Relaxed point defects in OsPSb (P21/c)

Each is one defect in a periodic cell, named by the atoms that it adds and removes. Nearby atoms may have rearranged, and its site needn't be the most stable one. Unless it was free, the lattice is the bulk crystal's, which may come from another functional.

P in place of one Os atom (Os23P25Sb24, charge -3), loosely relaxed in r2SCAN+rVV10:
72
Lattice="-9.6884 0 5.3633 0.3692 6.3025 -10.7443 0.3692 -6.3025 -10.7443" pbc="T T T"
Sb 0.57 0.802 -17.861
Os -3.276 0.11 -17.461
P -1.133 -0.897 -16.964
P -4.109 0.951 -15.27
Sb -1.112 2.33 -15.164
Os -2.043 -0.094 -14.947
Os -8.321 -0.043 -14.843
Sb -5.799 -0.774 -14.397
P -2.803 -2.238 -14.294
Sb 0.427 -0.802 -14.304
P -5.772 2.265 -12.574
Sb -2.662 0.794 -12.492
Os -3.617 -3.039 -12.157
Os -6.619 0.099 -12.091
Os -3.586 3.25 -12.071
Sb -1.116 -2.364 -11.684
Sb -7.48 -2.328 -11.73
Os -0.074 0.033 -11.697
Sb -1.103 3.954 -11.663
P -4.453 -0.861 -11.627
P -1.455 0.91 -9.988
P -1.13 -5.413 -9.94
P -7.51 0.862 -9.918
Sb -4.483 -3.975 -9.849
Sb -4.497 2.34 -9.819
Os -5.395 -0.098 -9.595
Os -8.354 -3.249 -9.454
Os -1.993 -3.263 -9.353
Os -8.293 3.039 -9.332
Os -1.979 3.051 -9.342
P -6.171 -2.267 -9.028
Sb -2.822 5.502 -9.005
P 0.129 -2.493 -8.904
Sb -2.942 -0.847 -8.93
P -6.157 4.052 -8.855
P 0.2 4.088 -8.902
P -9.148 -4.062 -7.296
P -2.85 -4.019 -7.222
Sb -6.013 0.835 -7.188
P -2.788 2.239 -7.204
Sb -6.149 -5.485 -7.133
P -9.067 2.246 -7.143
Os -7.069 -3.054 -7.018
Os -0.655 -3.07 -6.772
Os -0.658 3.229 -6.815
Os -6.974 3.243 -6.735
Os -3.57 0.089 -6.551
P -7.65 -0.928 -6.532
Sb -4.471 3.972 -6.324
Sb -4.596 -2.362 -6.237
P -1.465 -0.881 -6.207
P -7.817 5.413 -6.194
Sb -7.664 -3.932 -4.552
P -4.478 0.915 -4.533
Sb -1.499 2.337 -4.454
Sb -7.804 2.364 -4.395
P -8.966 -0.373 -4.177
Os -2.345 -0.085 -4.024
Os -5.288 3.089 -4.001
Os -5.218 -3.227 -3.804
Sb -6.293 -0.777 -3.628
P -3.137 -2.248 -3.47
P -6.127 2.258 -1.86
Sb -9.372 0.781 -1.821
Sb -3.142 0.804 -1.727
Os -0.616 0.081 -1.313
Os -6.883 0.096 -1.204
Sb -7.825 -2.33 -0.922
P -4.803 -0.906 -0.791
P -7.84 0.891 0.8
Os -5.693 -0.096 1.334
Sb -9.525 -0.811 1.721

P in place of one Os atom (Os23P25Sb24, charge -5), loosely relaxed in r2SCAN+rVV10:
72
Lattice="-9.6884 0 5.3633 0.3692 6.3025 -10.7443 0.3692 -6.3025 -10.7443" pbc="T T T"
Sb 0.578 0.822 -17.883
Os -3.301 0.119 -17.483
P -1.137 -0.869 -16.998
P -4.122 0.929 -15.271
Sb -1.063 2.335 -15.214
Os -2.06 -0.078 -14.998
Os -8.318 -0.057 -14.864
Sb -5.812 -0.787 -14.368
P -2.806 -2.218 -14.306
Sb 0.386 -0.785 -14.273
Sb -2.585 0.793 -12.533
P -5.769 2.279 -12.542
Os -3.627 -3.03 -12.176
Os -3.571 3.244 -12.06
Os -6.609 0.11 -12.045
Sb -7.488 -2.318 -11.714
Sb -1.141 -2.331 -11.699
Os -0.114 0.072 -11.656
P -4.423 -0.832 -11.616
Sb -1.11 3.962 -11.646
P -1.128 -5.403 -9.945
Sb -4.484 -3.962 -9.861
P -7.509 0.872 -9.866
Sb -4.475 2.341 -9.805
P -1.258 0.941 -9.724
Os -8.37 -3.24 -9.45
Os -5.373 -0.09 -9.532
Os -1.985 -3.251 -9.384
Os -1.994 3.094 -9.314
Os -8.26 3.038 -9.232
P 0.198 -2.562 -8.978
P -6.181 -2.265 -9.017
Sb -2.892 -0.826 -8.95
Sb -2.832 5.525 -9.012
P 0.181 4.101 -8.89
P -6.141 4.047 -8.843
P -9.177 -4.052 -7.297
P -2.875 -4.007 -7.252
Sb 0.23 0.811 -7.302
Sb -6.166 -5.498 -7.152
P -2.812 2.262 -7.202
Sb -6.059 0.833 -7.15
P -9.095 2.247 -7.103
Os -7.09 -3.077 -7.028
Os -0.7 -3.061 -6.881
Os -0.672 3.263 -6.799
Os -6.987 3.236 -6.715
Os -3.615 0.084 -6.592
P -7.675 -0.974 -6.438
Sb -4.495 3.982 -6.314
Sb -4.622 -2.376 -6.242
P -1.485 -0.88 -6.249
P -7.829 5.405 -6.199
Sb -7.615 -3.988 -4.58
P -4.481 0.914 -4.536
Sb -1.51 2.342 -4.467
Sb -7.818 2.342 -4.37
P -8.713 -0.535 -4.327
Os -2.353 -0.088 -4.063
Os -5.29 3.081 -3.983
Os -5.199 -3.251 -3.79
Sb -6.2 -0.83 -3.573
P -3.111 -2.275 -3.49
P -6.153 2.257 -1.865
Sb -3.151 0.81 -1.748
Os -0.636 0.088 -1.308
Os -6.93 0.09 -1.212
Sb -7.892 -2.336 -0.892
P -4.827 -0.908 -0.803
P -7.871 0.898 0.778
Os -5.701 -0.083 1.312
Sb -9.531 -0.818 1.724

P in place of one Os atom (Os23P25Sb24, charge +2, atomic moments summing to 0.7 μB), loosely relaxed in r2SCAN+rVV10:
72
Lattice="-9.6884 0 5.3633 0.3692 6.3025 -10.7443 0.3692 -6.3025 -10.7443" pbc="T T T"
Sb 0.574 0.79 -17.819
Os -3.22 0.083 -17.417
P -1.126 -0.908 -16.901
P -4.08 0.92 -15.307
Sb -1.11 2.342 -15.138
Os -8.338 -0.087 -14.805
Os -1.993 -0.092 -14.799
Sb -5.779 -0.785 -14.386
P -2.802 -2.248 -14.235
P -5.772 2.253 -12.626
Sb -2.778 0.802 -12.445
Os -3.638 -3.063 -12.112
Os -6.586 0.084 -12.069
Os -3.662 3.249 -12.125
Os -0.136 0.057 -11.869
Sb -1.106 -2.375 -11.694
Sb -7.462 -2.344 -11.708
Sb -1.138 3.959 -11.712
P -4.48 -0.902 -11.557
P -1.424 0.955 -10.018
P -1.122 -5.415 -9.95
P -7.455 0.893 -9.926
Sb -4.476 -3.973 -9.798
Sb -4.496 2.366 -9.802
Os -5.342 -0.085 -9.461
Os -1.951 -3.254 -9.369
Os -8.273 -3.243 -9.388
Os -8.275 3.064 -9.365
Os -1.979 3.11 -9.374
Sb -9.143 -0.811 -8.975
Sb -2.861 -0.847 -9
Sb -2.827 5.528 -9.019
P -6.149 -2.266 -8.91
P -6.162 4.065 -8.856
P 0.127 4.094 -8.868
P 0.13 -2.418 -8.846
P -9.103 -4.071 -7.269
P -2.787 -4.06 -7.234
P -9.094 2.257 -7.21
P -2.791 2.254 -7.249
Sb -6.123 -5.53 -7.095
Sb -6.082 0.843 -7.134
Os -6.977 -3.1 -6.783
Os -0.673 3.217 -6.784
Os -0.659 -3.063 -6.744
Os -3.595 0.085 -6.689
Os -7.002 3.233 -6.737
P -7.669 -0.939 -6.381
Sb -4.469 -2.35 -6.331
Sb -4.463 3.954 -6.325
P -1.49 -0.885 -6.196
P -7.833 5.402 -6.181
P -4.476 0.894 -4.576
Sb -7.79 -3.974 -4.447
Sb -1.489 2.35 -4.424
Sb -7.812 2.476 -4.39
P -9.009 -0.012 -4.326
Os -2.369 -0.081 -4.064
Os -5.31 -3.224 -4.017
Os -5.284 3.066 -4.003
Sb -6.254 -0.775 -3.672
P -3.191 -2.241 -3.505
P -6.12 2.239 -1.852
Sb -9.388 0.811 -1.717
Sb -3.145 0.8 -1.727
Os -0.609 0.079 -1.322
Os -6.9 0.097 -1.246
Sb -7.81 -2.334 -0.944
P -4.828 -0.896 -0.815
P -7.816 0.895 0.815
Os -5.709 -0.09 1.338
Sb -9.518 -0.805 1.713
